Relaxed structures from a DFT study of NH3 adsorbed on hydroxylated monoclinic HfO2(001), with 7.6 bridging OH per nm²

They can include metastable forms and reference structures, such as a clean host or a free molecule. Learned potentials proposed many of the starting structures, and made any amorphous part.

A slab (H19Hf32NO72), relaxed in r2SCAN+rVV10 with the first 36 atoms held:
124
Lattice="10.179 0 0 0 10.3684 0 0 0 28" pbc="T T F"
H 3.292 1.962 5
H 8.381 1.962 5.001
H 3.289 7.146 5
H 8.379 7.145 5
O 3.831 1.323 5.473
O 8.92 1.323 5.473
O 3.829 6.508 5.472
O 8.919 6.507 5.472
H 0.565 0.193 5.641
H 5.654 0.192 5.641
H 0.564 5.377 5.64
H 5.653 5.374 5.643
O 4.339 3.885 5.775
O 9.429 3.885 5.775
O 4.34 9.069 5.774
O 9.429 9.069 5.774
O 1.188 0.791 6.1
O 6.277 0.791 6.099
O 1.187 5.975 6.099
O 6.276 5.973 6.1
Hf 2.993 4.966 6.691
Hf 8.083 4.966 6.691
Hf 2.994 10.15 6.691
Hf 8.083 10.15 6.691
Hf 5.069 2.405 6.925
Hf 10.159 2.406 6.925
Hf 5.069 7.59 6.924
Hf 10.158 7.59 6.924
O 1.733 3.438 7.218
O 6.823 3.437 7.218
O 1.733 8.621 7.218
O 6.823 8.621 7.218
O 3.591 1.225 8.029
O 8.681 1.225 8.029
O 3.591 6.409 8.028
O 8.681 6.409 8.028
O 4.035 3.887 8.309
O 9.123 3.887 8.31
O 4.038 9.072 8.31
O 9.121 9.072 8.316
O 0.811 1.648 8.839
O 5.905 1.643 8.837
O 0.813 6.831 8.837
O 5.903 6.829 8.834
Hf 2.465 2.769 9.2
Hf 7.554 2.771 9.203
Hf 2.464 7.956 9.199
Hf 7.548 7.959 9.206
Hf 4.709 0.213 9.661
Hf 9.788 0.218 9.657
Hf 4.698 5.4 9.651
Hf 9.787 5.402 9.653
O 1.297 4.26 9.938
O 6.386 4.257 9.943
O 1.306 9.456 9.931
O 6.395 9.445 9.959
O 3.134 1.324 10.599
O 8.217 1.326 10.606
O 3.13 6.509 10.591
O 8.216 6.514 10.598
O 3.618 3.835 10.868
O 8.709 3.834 10.872
O 3.629 9.019 10.87
O 8.716 9.028 10.889
O 0.356 0.892 11.543
O 5.453 0.895 11.549
O 0.349 6.074 11.534
O 5.453 6.087 11.527
Hf 2.05 4.947 11.807
Hf 7.145 4.947 11.814
Hf 2.052 10.123 11.811
Hf 7.164 10.14 11.849
Hf 4.275 2.393 12.264
Hf 9.366 2.393 12.278
Hf 4.303 7.586 12.262
Hf 9.373 7.588 12.274
O 0.855 3.505 12.621
O 5.931 3.512 12.62
O 0.898 8.634 12.571
O 5.974 8.682 12.625
O 2.689 1.275 13.172
O 7.799 1.294 13.195
O 2.735 6.455 13.156
O 7.795 6.468 13.171
O 3.164 3.945 13.426
O 8.25 3.95 13.424
O 3.187 9.13 13.426
O 8.288 9.146 13.485
O 4.947 1.78 14.27
O 10.065 1.789 14.283
O 5.008 6.943 14.271
O 10.106 6.913 14.254
Hf 1.675 2.759 14.524
Hf 6.735 2.758 14.529
Hf 1.701 7.902 14.5
Hf 6.772 7.961 14.544
Hf 3.725 0.208 14.787
Hf 3.765 5.384 14.777
Hf 8.832 5.396 14.771
Hf 8.839 0.255 14.909
O 0.521 9.526 15.195
O 5.554 9.597 15.309
O 0.478 4.384 15.35
O 5.585 4.409 15.357
H 1.127 10.145 15.648
O 2.343 1.267 15.726
O 7.311 1.253 15.702
O 2.406 6.439 15.706
O 7.493 6.465 15.717
H 6.177 10.276 15.673
H 1.108 5.011 15.766
H 6.212 5.041 15.77
O 2.936 3.819 15.979
O 8.036 3.815 15.98
O 2.917 9.005 15.987
O 7.991 9.008 16.047
H 8.709 3.194 16.269
H 3.498 3.17 16.409
H 8.512 8.293 16.424
H 3.483 8.36 16.419
N 9.697 0.821 17.087
H 0.453 1.226 17.112
H 9.046 1.426 17.577
H 9.736 10.321 17.612
